Relaxed structures: amorphous SiO2/HfO2 with an oxide layer of 75% Pr and 25% Be

Each slab has the added oxide between SiO2 below and HfO2 above. Learned potentials melted, quenched and relaxed it. DFT then relaxed only its middle, for up to 12 steps.

A slab (Be2Hf24O107Pr6Si24), relaxed in r2SCAN:
163
Lattice="10.5 0 0 0 10.5 0 0 0 29" pbc="T T F"
O 10.183 8.895 5.156
O 0.717 1.18 5.379
O 9.416 6.224 5.427
O 10.373 3.712 5.505
O 7.665 4.291 5.777
O 4.187 0.811 5.874
O 5.076 3.48 5.919
Si 9.2 7.764 5.922
Si 0.645 10.102 5.851
O 7.568 8.087 5.976
O 2.205 9.547 6.007
O 2.51 2.918 6.056
Si 9.216 4.729 6.081
Si 0.905 2.618 6.182
O 4.89 8.663 6.329
Si 3.995 2.358 6.448
Si 6.223 4.49 6.525
O 5.842 6.102 6.487
Si 3.746 9.859 6.548
Si 6.169 7.696 6.785
O 10.27 10.38 7.185
O 9.73 7.758 7.457
O 9.373 4.705 7.711
O 0.59 2.769 7.802
O 4.166 2.169 8.068
O 6.368 3.982 8.053
Si 9.988 9.17 8.198
O 3.679 10.112 8.168
O 6.127 0.39 8.35
O 6.428 7.874 8.408
Si 10.389 3.931 8.724
Si 4.596 0.791 8.831
O 0.977 9.071 8.819
O 8.571 9.499 8.875
Si 6.923 9.429 8.98
O 0.891 5.011 9.384
Si 5.918 4.418 9.525
O 4.636 5.322 9.54
O 3.066 7.506 9.525
O 9.685 3.19 9.982
Si 1.772 8.275 9.98
Be 3.534 6.148 10.113
O 7.117 5.271 10.326
O 4.163 0.704 10.389
O 5.782 3.049 10.443
O 6.608 9.415 10.581
O 0.651 7.311 10.741
Si 1.114 5.733 10.839
O 2.135 9.418 11.153
O 2.62 5.643 11.27
Si 10.145 3.349 11.513
Si 3.448 10.333 11.53
O 3.501 3.099 11.716
Si 6.693 5.756 11.79
O 0.944 2.458 11.89
Si 5.11 3.148 11.924
O 0.04 4.933 11.852
O 5.929 7.201 11.874
Si 6.033 8.811 11.96
O 4.538 9.379 12.232
O 8.887 2.88 12.407
O 5.566 4.692 12.435
Si 2.401 2.406 12.645
O 2.719 0.756 12.667
O 7.795 5.791 12.953
O 5.504 2.101 13.055
O 6.892 9.26 13.272
Pr 0.946 9.4 13.569
O 1.296 7.106 13.792
Si 9.038 2.573 13.987
O 2.391 2.92 14.137
Pr 9.813 5.973 14.145
O 9.355 8.522 14.073
O 9.598 1.081 14.301
Si 7.843 8.847 14.549
O 10.043 3.634 14.666
Pr 6.121 5.435 14.745
O 7.634 2.811 14.794
O 2.819 8.712 15.123
Pr 5.674 1.385 15.221
O 7.284 7.545 15.321
O 3.863 5.527 15.365
Hf 2.361 6.766 15.463
O 1.178 0.079 15.629
Be 8.969 0.647 15.648
O 7.791 10.133 15.601
O 3.717 0.605 15.858
Pr 1.265 2.485 15.998
O 8.142 5.318 16.096
O 0.726 5.847 16.079
Si 2.621 9.986 16.135
O 5.676 3.657 16.34
Hf 8.074 3.448 16.789
O 8.93 1.521 16.93
O 5.754 6.226 17.291
Hf 4.337 4.87 17.368
Hf 7.684 6.829 17.416
O 9.973 3.876 17.512
O 2.385 4.077 17.547
O 2.596 9.346 17.62
O 2.692 6.564 17.664
O 6.254 1.195 17.756
O 6.75 8.656 17.76
O 2.345 1.584 18.014
O 9.678 7.087 18.041
Hf 0.744 5.387 18.109
Hf 7.77 10.345 18.241
O 9.732 10.068 18.437
O 7.495 3.563 18.664
O 4.54 3.748 19.077
Pr 9.822 2.239 19.243
Hf 2.694 0.017 19.279
Hf 6.064 2.349 19.378
O 7.407 6.512 19.441
Hf 2.783 7.589 19.42
Hf 2.64 2.955 19.451
Hf 6.034 7.966 19.61
Hf 9.916 8.417 19.571
O 4.228 9.079 19.595
O 0.956 3.968 19.65
O 1.334 9.086 19.832
O 7.751 1.187 19.923
O 0.977 6.578 19.865
O 7.888 9.072 19.906
O 4.235 1.308 19.979
O 4.441 6.535 19.966
O 1.224 1.254 20.098
O 2.68 2.461 21.621
O 6.179 2.458 21.622
O 9.686 2.463 21.623
O 2.679 7.71 21.62
O 6.183 7.707 21.617
O 9.691 7.712 21.621
O 2.677 5.183 21.818
O 6.179 5.18 21.814
O 9.68 5.183 21.814
O 2.681 10.433 21.821
O 6.18 10.431 21.815
O 9.682 10.433 21.82
Hf 0.931 1.048 22.107
Hf 4.43 1.047 22.106
Hf 7.93 1.045 22.107
Hf 0.929 6.3 22.104
Hf 4.428 6.295 22.1
Hf 7.929 6.295 22.102
Hf 2.676 3.71 23.207
Hf 6.177 3.709 23.206
Hf 9.68 3.712 23.207
Hf 2.681 8.959 23.206
Hf 6.18 8.957 23.204
Hf 9.683 8.961 23.209
O 0.93 2.418 23.58
O 4.428 2.413 23.579
O 7.926 2.414 23.578
O 0.926 4.861 23.633
O 4.428 4.855 23.628
O 7.928 4.856 23.629
O 0.93 7.666 23.58
O 4.431 7.662 23.573
O 7.931 7.664 23.573
O 0.932 10.109 23.637
O 4.432 10.104 23.631
O 7.928 10.105 23.632

A slab (Be2Hf24O107Pr6Si24), relaxed in r2SCAN:
163
Lattice="10.5 0 0 0 10.5 0 0 0 29" pbc="T T F"
O 1.71 0.561 5.214
O 2.025 3.406 5.341
O 2.77 6.049 5.604
O 9.518 6.581 5.593
O 8.828 3.955 5.652
O 4.935 7.755 5.717
O 2.35 8.626 5.721
O 10.242 9.147 5.687
Si 1.447 2 5.935
O 10.325 1.927 6.057
Si 1.227 9.735 6.057
O 7.623 1.511 6.162
Si 3.375 7.465 6.172
Si 2.111 4.739 6.317
O 7.717 8.217 6.268
Si 8.882 2.516 6.429
Si 9.522 5.212 6.436
Si 9.323 7.994 6.376
Si 6.15 8.318 6.688
O 0.576 4.932 6.816
O 5.924 9.937 6.78
Si 6.875 0.625 7.328
O 2.175 1.933 7.392
O 3.033 4.495 7.613
O 1.116 10.161 7.647
O 8.635 5.38 7.804
O 3.365 7.484 7.797
O 9.944 7.774 7.882
O 8.842 2.826 8.027
O 5.944 7.46 8.068
O 8.086 10.448 8.174
O 5.98 1.523 8.321
Si 1.67 0.915 8.544
Si 8.258 4.146 8.779
Si 4.543 7.228 8.887
O 6.67 3.954 9.002
Si 3.247 4.61 9.234
O 2.896 0.166 9.298
Si 5.661 2.733 9.383
O 4.131 3.241 9.505
O 0.773 1.74 9.594
O 4.358 5.809 9.569
Si 8.424 9.729 9.647
Pr 0.042 6.721 9.728
O 4.6 8.523 9.839
O 1.896 5.021 10.014
O 8.313 8.18 10.057
O 8.919 4.659 10.196
O 9.874 10.237 10.229
Si 3.481 9.6 10.319
O 8.667 1.991 10.425
Si 10.146 1.3 10.681
O 7.308 10.363 10.768
O 6.095 2.237 10.873
O 2.392 8.678 11.113
Si 7.413 1.427 11.302
O 4.374 10.472 11.313
Si 8.702 5.116 11.827
O 9.957 6.141 11.905
O 7.235 5.753 12.045
Pr 6.768 8.231 11.989
O 10.475 1.664 12.193
O 4.425 7.482 12.489
O 3.759 4.156 12.571
Si 2.919 8.133 12.637
O 7.794 1.568 12.858
O 9.066 3.915 12.894
Si 4.443 10.46 12.911
Pr 1.397 4.901 12.977
Be 9.298 2.263 13.096
O 1.797 7.183 13.188
O 4.515 1.542 13.253
O 3.166 9.594 13.449
O 5.885 9.956 13.371
Si 3.867 2.987 13.647
Pr 5.401 5.632 13.652
O 2.392 2.571 14.178
O 7.05 7.538 14.223
O 9.596 2.301 14.721
Be 9.266 4.073 14.658
O 4.965 3.44 14.793
Pr 6.452 1.185 14.901
O 0.006 5.007 14.868
O 2.686 5.402 14.996
O 7.958 4.294 15.531
O 8.456 0.08 15.664
O 0.7 0.286 15.682
Si 9.75 1.055 15.735
Hf 2.518 1.241 15.694
O 5.176 6.698 15.717
Si 6.464 7.713 15.725
O 4.315 0.485 15.793
Hf 1.181 6.188 16.049
O 6.232 9.288 16.215
O 1.299 8.092 16.746
Pr 4.164 4.62 16.834
O 2.612 2.69 16.962
O 7.392 7.147 16.97
Hf 8.053 5.099 17.291
O 6.357 1.182 17.41
O 9.714 1.292 17.371
O 9.916 5.972 17.411
O 2.354 5.718 17.593
O 2.66 0.227 17.68
Hf 4.727 10.048 17.667
Hf 7.828 10.145 17.735
Hf 0.836 9.747 17.822
O 6.165 5.157 17.944
O 4.146 8.216 18.132
O 9.421 9.015 18.132
O 8.108 3.399 18.625
O 6.485 9.082 18.726
O 4.446 3.146 18.837
Hf 2.657 2.049 18.932
Hf 6.11 7.048 18.904
Hf 2.651 7.094 19.006
Hf 9.912 7.185 19.04
Hf 6.252 2.335 19.075
Hf 9.837 2.309 19.129
O 1.02 3.238 19.07
O 1.179 8.521 19.313
O 0.842 0.728 19.447
O 4.596 0.692 19.416
O 8.031 6.327 19.436
O 7.977 0.849 19.458
O 0.922 6.034 19.614
O 4.404 6.119 19.56
O 2.713 1.954 21.142
O 6.213 1.961 21.148
O 9.707 1.958 21.137
O 2.722 7.202 21.138
O 6.228 7.209 21.142
O 9.712 7.204 21.133
O 2.718 4.675 21.338
O 6.217 4.681 21.345
O 9.717 4.675 21.334
O 2.72 9.927 21.33
O 6.218 9.931 21.337
O 9.715 9.93 21.327
Hf 0.966 0.542 21.616
Hf 4.468 0.545 21.628
Hf 7.966 0.549 21.622
Hf 0.967 5.788 21.62
Hf 4.468 5.793 21.627
Hf 7.97 5.797 21.624
Hf 2.714 3.204 22.73
Hf 6.215 3.211 22.734
Hf 9.714 3.205 22.726
Hf 2.72 8.456 22.721
Hf 6.223 8.459 22.726
Hf 9.718 8.458 22.716
O 0.959 1.908 23.091
O 4.461 1.911 23.104
O 7.966 1.916 23.1
O 0.968 7.161 23.086
O 4.473 7.162 23.097
O 7.978 7.165 23.099
O 0.969 9.602 23.141
O 7.971 9.609 23.148
O 0.965 4.352 23.154
O 4.462 4.354 23.158
O 7.968 4.359 23.155
O 4.468 9.602 23.15

A slab (Be2Hf24O107Pr6Si24), relaxed in r2SCAN:
163
Lattice="10.5 0 0 0 10.5 0 0 0 29" pbc="T T F"
O 8.546 9.016 5.119
O 9.991 1.163 5.316
O 8.214 6.169 5.349
O 1.482 3.083 5.745
O 9.409 3.753 5.762
O 6.736 4.058 5.945
Si 7.879 7.685 5.883
Si 9.007 10.452 5.871
O 2.165 5.665 6.028
O 6.249 7.796 6.038
O 7.59 0.715 6.088
Si 10.462 2.546 6.106
Si 8.198 4.75 6.192
O 3.49 7.952 6.332
O 4.088 3.887 6.365
Si 2.477 4.132 6.513
O 5.176 10.099 6.554
Si 4.969 8.501 6.776
Si 2.273 7.023 6.926
Si 5.566 3.624 6.994
O 0.841 7.789 6.976
Si 6.334 0.602 7.106
O 9.816 9.944 7.196
O 5.664 2.043 7.306
O 8.616 7.689 7.321
O 10.492 2.224 7.688
Si 10.016 8.405 7.697
O 8.33 4.993 7.809
O 2.137 4.033 8.098
O 5.89 4.426 8.393
O 4.992 8.235 8.365
O 6.987 0.029 8.471
O 2.608 6.528 8.451
Si 7.31 4.896 9.073
O 2.573 9.085 9.112
Si 10.409 1.667 9.18
Si 2.051 5.215 9.223
O 0.792 0.345 9.33
O 0.06 8.292 9.255
O 8.882 1.37 9.601
Si 4.068 8.741 9.619
O 0.631 5.633 9.83
Si 7.77 0.244 9.866
O 6.887 6.222 9.911
Si 1.203 9.42 9.903
O 0.533 2.782 10.167
O 7.981 3.934 10.213
Be 10.415 6.893 10.181
O 8.466 9.354 10.293
O 4.621 10.086 10.294
O 3.14 5.05 10.431
O 3.964 7.628 10.788
O 4.604 2.239 10.915
O 6.795 0.618 11.097
Si 5.154 0.792 11.247
O 9.479 7.134 11.317
Si 3.612 6.214 11.461
Si 6.596 6.332 11.511
O 1.179 9.202 11.457
Si 8.53 8.378 11.593
Si 0.491 2.767 11.782
Si 8.257 3.998 11.825
O 6.93 7.89 11.842
O 5.126 5.718 11.945
O 9.917 4.064 12.169
O 7.631 5.416 12.347
O 10.477 1.418 12.393
O 1.845 3.352 12.448
O 7.631 2.879 12.729
O 2.61 6.19 12.716
O 4.895 0.583 12.867
Pr 4.299 3.224 12.915
O 8.815 9.174 12.961
Hf 0.978 5.069 13.513
Pr 0.482 10.022 13.479
Pr 6.577 9.735 13.722
O 5.767 7.569 14.412
O 2.482 9.12 14.414
O 5.906 4.182 14.624
O 0.63 6.589 14.644
O 2.545 4.605 14.727
O 7.914 0.785 14.953
O 1.718 1.288 15.029
Pr 8.137 3.07 14.967
O 0.12 3.85 14.976
O 4.111 2.514 15.209
Pr 2.952 6.972 15.284
Hf 6.379 6.088 15.445
O 8.222 5.567 15.634
Hf 2.003 3.044 15.88
Hf 2.921 10.353 15.86
Si 4.914 3.729 16.073
O 6.296 9.818 16.204
Be 7.609 0.156 16.286
O 4.666 5.416 16.261
O 4.076 8.612 16.573
Pr 10.227 5.539 16.685
O 6.308 3.308 16.921
O 1.376 9.886 16.927
Si 5.544 8.781 17.182
O 3.628 3.49 17.29
O 6.389 7.333 17.346
O 1.649 6.857 17.38
O 8.417 0.151 17.517
O 0.989 3.425 17.605
O 3.547 0.458 17.775
O 8.822 3.7 17.809
Hf 7.026 3.581 18.811
O 5.514 9.231 18.763
Hf 1.675 10.383 18.796
Hf 10.198 3.305 19.145
O 5.469 4.996 19.108
O 0.144 8.997 19.144
O 0.209 1.253 19.153
Hf 3.844 3.822 19.219
O 0.076 5.434 19.179
Hf 9.117 10.356 19.227
O 5.518 2.259 19.285
Hf 1.325 6.991 19.253
Hf 4.663 0.512 19.375
Hf 6.617 7.036 19.404
O 8.246 2.044 19.743
O 7.805 5.511 19.675
O 2.962 1.783 19.787
O 2.727 5.413 19.754
O 7.877 8.65 19.761
O 2.69 8.893 19.75
O 4.2 0.111 21.377
O 9.452 0.113 21.385
O 4.199 3.615 21.378
O 9.449 3.616 21.385
O 4.201 7.113 21.377
O 9.452 7.112 21.384
O 1.672 0.118 21.576
O 6.924 0.12 21.576
O 1.671 3.617 21.573
O 6.924 3.619 21.576
O 1.673 7.117 21.575
O 6.925 7.119 21.578
Hf 2.787 1.868 21.861
Hf 8.039 1.868 21.868
Hf 2.788 5.367 21.861
Hf 8.039 5.368 21.87
Hf 2.789 8.867 21.862
Hf 8.04 8.868 21.869
Hf 0.204 0.117 22.968
Hf 5.451 0.116 22.962
Hf 0.204 3.617 22.967
Hf 5.452 3.617 22.962
Hf 0.204 7.117 22.967
Hf 5.452 7.117 22.963
O 4.157 1.865 23.332
O 9.408 1.869 23.341
O 4.159 5.369 23.333
O 9.409 5.369 23.343
O 4.159 8.865 23.334
O 9.41 8.864 23.342
O 1.35 1.868 23.389
O 6.598 1.868 23.39
O 1.352 5.366 23.388
O 6.599 5.367 23.39
O 1.351 8.868 23.388
O 6.598 8.87 23.389

A slab (Be2Hf24O107Pr6Si24), relaxed in r2SCAN:
163
Lattice="10.5 0 0 0 10.5 0 0 0 29" pbc="T T F"
O 1.194 2.421 5.139
O 9.444 0.815 5.499
O 1.853 4.984 5.522
O 3.773 2.955 5.565
O 1.628 7.661 5.617
O 3.962 6.274 5.843
O 5.391 8.342 5.773
O 7.312 9.922 5.798
O 5.031 0.62 5.913
Si 2.246 3.444 5.857
O 1.341 10.381 5.918
Si 0.433 1.247 5.961
O 9.752 8.802 6.088
Si 2.404 6.354 6.212
O 6.418 5.698 6.344
Si 0.856 8.887 6.356
Si 5.823 9.786 6.387
Si 8.786 10.09 6.351
Si 4.861 2.137 6.472
O 6.269 3.005 6.484
Si 5.295 6.881 6.487
Si 6.443 4.4 7.336
O 0.125 1.775 7.465
O 2.088 3.343 7.456
O 2.34 6.485 7.841
O 4.353 1.982 8.023
O 1.108 8.76 7.953
O 5.719 9.681 8.016
O 8.699 10.322 7.966
O 5.27 7.155 8.089
O 5.158 4.375 8.332
Si 0.986 2.712 8.445
O 7.704 4.504 8.367
Si 1.553 7.498 8.855
Si 5.941 8.342 8.944
O 0.121 3.906 9.092
Si 4.695 3.093 9.17
O 7.556 8.184 9.169
Si 8.938 3.932 9.343
Si 8.559 9.494 9.363
O 8.683 2.337 9.525
O 0.423 6.602 9.521
O 1.497 1.794 9.708
O 5.908 2.398 9.994
O 2.45 8.126 10.066
O 9.843 9.038 10.139
O 3.77 3.763 10.347
O 7.772 0.044 10.381
O 5.294 8.553 10.388
Si 8.534 1.378 10.792
O 8.641 4.651 10.765
Si 1.128 1.233 11.174
O 4.867 6.18 11.275
Pr 9.645 6.987 11.251
O 10.009 1.132 11.472
Si 2.148 8.694 11.541
O 2.01 10.361 11.503
Si 5.935 2.31 11.599
Si 4.269 4.705 11.632
Si 4.905 7.742 11.724
O 7.587 2.177 11.929
O 5.003 1.145 12.126
O 5.583 3.799 12.22
O 3.563 8.457 12.328
O 1.708 2.061 12.428
O 0.918 8.148 12.407
O 3.056 4.958 12.605
Hf 8.372 4.228 12.804
O 10.132 4.929 12.921
O 5.968 7.998 12.908
O 7.606 5.994 13.082
O 8.623 8.404 13.072
Hf 3.401 0.87 13.29
Si 7.369 7.531 13.562
Pr 1.517 3.983 13.81
O 3.464 2.582 14.139
Pr 10.344 9.515 14.216
O 8.595 3.041 14.442
O 2.179 10.214 14.582
O 4.774 0.32 14.805
O 4.977 5.505 15.177
O 7.211 7.63 15.179
O 8.828 0.556 15.607
Si 9.1 2.165 15.708
O 0.295 2.317 15.682
O 10.275 7.956 15.807
Pr 4.507 3.462 15.898
Hf 3.595 10.149 16.098
Hf 5.474 6.998 16.244
O 3.72 8.056 16.242
O 2.185 3.96 16.275
O 7.725 5.422 16.614
O 2.846 1.494 16.688
Si 1.576 2.521 16.718
Hf 8.698 7.199 16.889
O 8.397 2.622 17.12
Pr 1.643 7.622 17.539
O 6.831 8.084 17.55
Pr 7.42 0.192 17.663
O 4.974 10.051 17.703
O 10.369 6.15 17.75
O 5.766 2.757 17.881
O 5.42 5.747 17.914
O 9.121 8.917 18.097
O 1.018 2.196 18.206
Hf 7.197 4.317 18.15
O 1.427 9.834 18.251
Be 1.865 0.787 18.928
O 8.03 6.42 19.036
Be 6.913 7.475 18.958
O 3.457 7.625 19.218
O 8.94 0.775 19.334
O 8.732 3.988 19.396
O 3.5 4.133 19.358
O 3.352 0.867 19.482
Hf 10.262 9.617 19.52
Hf 4.665 2.497 19.592
Hf 10.043 2.48 19.6
Hf 9.877 5.794 19.636
Hf 4.425 5.851 19.645
Hf 4.503 9.586 19.561
O 5.894 0.653 20.021
O 0.449 7.677 19.977
O 0.628 4.249 20.116
O 5.998 4.27 20.064
O 5.929 7.857 20.057
O 0.834 0.809 20.173
O 4.769 2.497 21.717
O 10.019 2.498 21.715
O 4.768 5.999 21.716
O 10.018 6 21.714
O 4.768 9.497 21.714
O 10.018 9.5 21.714
O 2.047 2.491 21.911
O 7.297 2.492 21.912
O 2.047 5.989 21.911
O 7.297 5.99 21.913
O 2.047 9.491 21.911
O 7.297 9.491 21.91
Hf 0.933 0.741 22.2
Hf 6.184 0.74 22.199
Hf 0.934 4.241 22.199
Hf 6.184 4.242 22.2
Hf 0.934 7.741 22.197
Hf 6.184 7.741 22.199
Hf 3.52 2.49 23.301
Hf 8.771 2.491 23.301
Hf 3.519 5.99 23.3
Hf 8.77 5.991 23.299
Hf 3.52 9.489 23.299
Hf 8.77 9.491 23.3
O 2.375 0.74 23.725
O 4.815 0.742 23.671
O 7.625 0.741 23.724
O 10.066 0.746 23.673
O 2.374 4.239 23.726
O 4.815 4.245 23.672
O 7.625 4.241 23.728
O 10.066 4.246 23.669
O 2.374 7.739 23.723
O 4.815 7.745 23.672
O 7.625 7.741 23.725
O 10.066 7.746 23.67

A slab (Be2Hf24O107Pr6Si24), relaxed in r2SCAN:
163
Lattice="10.5 0 0 0 10.5 0 0 0 29" pbc="T T F"
O 4.05 3.231 5.212
O 6.595 4.036 5.285
O 1.349 4.02 5.465
O 7.47 6.649 5.475
O 6.12 1.372 5.622
O 5.039 7.69 5.63
O 3.249 5.728 5.695
Si 5.555 2.891 5.797
O 6.96 9.418 5.832
Si 2.902 4.169 5.945
O 9.084 4.483 5.883
Si 7.578 5.099 6.049
Si 6.583 7.89 6.112
O 8.576 0.774 6.303
Si 0.034 3.964 6.449
Si 3.808 7.034 6.459
Si 7.029 0.372 6.558
O 2.605 8.134 6.569
O 0.008 2.388 6.837
O 0.534 10.145 6.801
Si 9.966 0.881 7.114
O 5.448 2.96 7.403
O 2.979 3.756 7.536
Si 1.488 8.949 7.455
O 0.316 5.029 7.641
O 6.995 5.216 7.584
O 6.71 7.757 7.736
O 4.504 6.445 7.833
O 0.514 7.755 8.011
O 6.599 0.377 8.182
Si 6.077 6.374 8.303
Si 4.164 3.02 8.36
O 2.411 9.719 8.54
O 9.461 0.794 8.643
Si 0.559 6.25 8.652
O 3.743 1.508 8.769
Si 2.624 0.562 9.433
O 1.955 5.971 9.368
Si 6.602 9.941 9.46
O 1.292 1.42 9.612
O 5.144 9.376 9.605
O 9.852 5.98 9.698
O 4.48 3.728 9.78
Si 10.207 1.584 9.906
O 9.905 3.176 9.855
O 6.146 6.26 9.876
O 3.315 7.863 10.327
Si 9.545 4.611 10.55
Si 2.559 6.536 10.744
O 7.549 9.822 10.655
O 7.976 4.571 10.794
Si 4.114 9.133 10.834
O 3.121 10.437 10.864
Si 6.823 5.618 11.243
O 9.88 0.926 11.335
Si 4.309 4.076 11.398
O 3.434 5.45 11.45
O 1.428 6.986 11.832
O 5.739 4.641 11.94
O 10.429 4.752 11.897
O 7.373 6.853 12.069
O 3.629 3.016 12.34
O 4.684 8.947 12.302
Si 0.698 5.867 12.79
Si 10.213 0.504 12.879
Pr 7.001 8.847 12.922
O 10.168 9.339 12.986
O 1.202 0.899 13.324
O 10.131 6.754 13.666
Pr 2.653 9.518 13.664
O 9.041 1.041 13.845
O 1.641 5.154 13.837
O 3.979 0.682 14.232
Pr 2.324 2.812 14.3
Si 10.058 8.294 14.274
O 6.188 7.514 14.63
O 7.64 3.114 14.719
O 8.54 8.402 14.794
O 10.369 3.081 14.906
Si 8.959 2.255 15.01
Be 7.602 7.133 15.097
O 0.806 8.465 15.275
Be 6.4 3.125 15.591
Pr 4.578 6.371 15.744
O 3.622 8.892 15.69
Pr 10.439 5.242 15.813
O 8.154 5.92 15.764
Hf 4.389 0.327 16.122
O 5.932 1.724 16.235
O 5.865 4.46 16.218
O 2.786 1.597 16.338
O 2.392 4.621 16.262
O 8.779 1.577 16.474
O 9.234 4.211 17.494
Hf 7.337 5.132 17.499
O 6.005 6.957 17.57
Pr 2 8.551 17.633
O 5.958 9.963 17.563
Hf 7.262 1.191 17.716
O 3.452 6.644 17.843
O 8.498 10.014 18.027
O 3.462 10.373 17.974
O 0.77 6.111 18.15
O 8.525 6.865 18.093
Hf 2.403 4.859 18.203
Hf 2.353 1.666 18.312
O 3.822 3.25 18.279
Hf 7.257 8.434 18.319
O 0.812 0.411 18.388
O 7.167 3.166 18.413
O 1.071 3.279 18.801
Hf 9.568 3.312 19.218
O 6.031 5.147 19.377
O 0.533 8.484 19.39
O 5.981 1.29 19.482
Hf 4.735 6.76 19.471
Hf 9.903 6.817 19.499
Hf 4.735 10.16 19.542
Hf 9.868 10.155 19.494
Hf 5.308 3.252 19.564
O 8.893 1.496 19.838
O 5.963 8.464 19.798
O 3.442 8.474 19.915
O 3.389 1.334 20.037
O 8.951 5.002 20.024
O 3.433 5.16 20.01
O 8.604 8.468 20.023
O 4.657 3.237 21.631
O 9.907 3.239 21.626
O 4.655 6.735 21.625
O 9.904 6.737 21.619
O 4.66 10.241 21.63
O 9.908 10.242 21.623
O 2.127 3.238 21.825
O 7.376 3.236 21.823
O 2.123 6.738 21.814
O 7.375 6.737 21.813
O 2.13 10.24 21.824
O 7.377 10.237 21.821
Hf 3.244 1.49 22.115
Hf 8.492 1.487 22.108
Hf 3.241 4.99 22.108
Hf 8.491 4.988 22.102
Hf 3.241 8.487 22.106
Hf 8.491 8.487 22.101
Hf 0.652 3.238 23.214
Hf 5.905 3.236 23.216
Hf 0.652 6.737 23.206
Hf 5.904 6.735 23.209
Hf 0.654 10.237 23.211
Hf 5.905 10.235 23.215
O 1.798 1.488 23.638
O 4.606 1.49 23.595
O 7.049 1.484 23.635
O 9.855 1.49 23.586
O 1.796 4.991 23.632
O 4.605 4.991 23.586
O 7.049 4.988 23.63
O 9.854 4.993 23.582
O 1.798 8.485 23.631
O 4.607 8.486 23.581
O 7.05 8.483 23.631
O 9.856 8.489 23.576

A slab (Be2Hf24O107Pr6Si24), relaxed in r2SCAN:
163
Lattice="10.5 0 0 0 10.5 0 0 0 29" pbc="T T F"
O 5.556 5.339 5.397
O 2.915 6.08 5.424
O 3.831 10.454 5.437
O 4.749 7.971 5.518
O 6.627 9.704 5.541
O 1.243 9.675 5.672
O 7.293 3.114 5.95
Si 4.431 6.442 5.903
O 9.223 9.119 5.94
Si 5.069 9.499 5.977
O 1.045 4.351 6.058
O 0.517 7.113 6.056
Si 2.395 0.167 6.235
O 1.891 1.73 6.29
Si 1.555 5.878 6.314
O 9.864 2.401 6.361
Si 6.113 4.17 6.396
Si 0.204 8.68 6.448
Si 7.862 9.688 6.618
Si 0.844 2.901 6.794
Si 8.362 2.306 6.927
O 4.822 3.277 6.868
O 8.015 0.734 7.106
O 4.457 6.346 7.517
O 5.171 9.845 7.576
O 6.718 4.893 7.735
O 2.683 10.059 7.722
O 7.599 8.615 7.833
O 1.917 5.953 7.895
O 0.293 8.938 8.055
Si 4.509 2.993 8.448
O 8.348 3.036 8.398
O 0.941 3.118 8.408
O 3.85 1.557 8.647
Si 3.371 5.82 8.58
Si 4.021 10.445 8.557
Si 7.117 3.914 8.978
O 3.652 4.265 8.997
O 5.893 2.895 9.251
Si 7.7 8.098 9.342
O 8.298 6.614 9.544
Si 10.417 9.018 9.614
O 3.114 6.689 9.91
Si 1.129 3.421 10.027
O 6.226 8.236 9.959
O 8.84 9.054 10.015
O 4.217 9.908 10.041
O 1.07 5.036 10.26
O 0.575 7.699 10.27
O 0.375 10.44 10.253
O 7.406 4.483 10.452
Si 1.631 6.513 10.61
O 10.395 2.542 10.736
O 2.429 2.945 10.913
Si 5.322 9.122 10.938
Si 8.142 5.831 11.012
Si 10.256 0.988 11.326
O 6.279 10.17 11.722
O 8.643 0.952 11.764
O 9.491 5.393 11.812
O 4.433 8.235 11.93
O 7.434 6.808 12.06
O 1.976 6.885 12.152
Si 2.648 3.125 12.556
Si 7.542 0.1 12.668
O 0.484 0.918 12.732
Si 3.072 7.971 12.742
O 2.956 1.596 13.112
O 1.357 3.856 13.146
Pr 9.734 3.3 13.247
O 3.927 3.986 13.163
O 2.313 9.318 13.2
Pr 9.337 7.184 13.373
O 8.205 9.334 13.446
Be 1.803 0.437 13.495
O 6.882 0.979 13.89
O 3.54 7.201 14.086
O 8.691 5.016 14.519
Pr 4.697 1.709 14.589
Hf 4.184 5.332 14.753
O 6.093 5.598 14.927
O 1.641 0.394 15.12
O 10.345 2.497 15.311
O 0.157 7.5 15.375
Si 7.59 5.652 15.513
O 8.022 7.24 15.617
Pr 2.172 8.646 15.578
Pr 7.022 9.499 15.572
Be 0.814 1.444 15.824
O 4.805 10.278 15.82
O 4.327 3.62 15.859
O 3.488 6.277 16.417
O 7.887 5.044 16.992
Hf 9.728 7.278 17.133
Pr 9.699 3.486 17.291
O 8.516 9.088 17.36
O 0.691 1.421 17.483
O 8.473 1.444 17.535
O 3.34 1.673 17.623
O 5.842 1.72 17.59
O 0.326 5.593 17.558
O 5.877 8.632 17.603
O 0.558 8.822 17.641
O 3.29 8.8 17.66
Hf 4.494 0.011 17.934
Hf 4.568 3.362 17.861
O 5.466 5.248 17.879
Hf 4.482 7.048 17.96
Hf 9.727 0.019 18.146
O 8.266 6.94 18.822
O 2.889 3.802 18.862
Hf 1.912 1.781 19.109
Hf 7.093 5.237 19.094
Hf 7.181 1.745 19.152
O 8.176 3.544 19.175
Hf 1.505 5.322 19.198
O 2.964 6.836 19.228
Hf 1.881 8.721 19.233
Hf 7.2 8.677 19.179
O 3.01 0.008 19.426
O 5.704 3.383 19.628
O 0.511 3.462 19.55
O 8.323 10.429 19.58
O 5.778 10.453 19.554
O 0.544 0.024 19.677
O 0.504 7.104 19.699
O 5.811 7.064 19.666
O 1.671 1.747 21.287
O 6.92 1.748 21.285
O 1.672 5.248 21.289
O 6.922 5.249 21.287
O 1.675 8.742 21.291
O 6.922 8.745 21.287
O 9.643 1.746 21.479
O 4.394 1.756 21.48
O 4.393 5.258 21.483
O 9.644 5.25 21.483
O 9.646 8.747 21.482
O 4.394 8.753 21.482
Hf 5.509 0.003 21.768
Hf 0.259 3.499 21.769
Hf 5.509 3.506 21.768
Hf 0.263 6.999 21.774
Hf 5.511 7.005 21.771
Hf 0.26 10.498 21.769
Hf 8.171 1.747 22.869
Hf 2.923 1.754 22.871
Hf 8.174 5.248 22.872
Hf 2.923 5.254 22.875
Hf 8.175 8.747 22.872
Hf 2.926 8.752 22.875
O 1.628 0.004 23.244
O 6.876 0.002 23.243
O 1.627 3.504 23.244
O 6.878 3.502 23.243
O 1.632 6.998 23.25
O 6.882 6.999 23.245
O 4.07 0.005 23.293
O 4.07 3.505 23.295
O 9.319 3.496 23.292
O 4.075 7.006 23.302
O 9.324 6.999 23.299
O 9.319 10.497 23.294
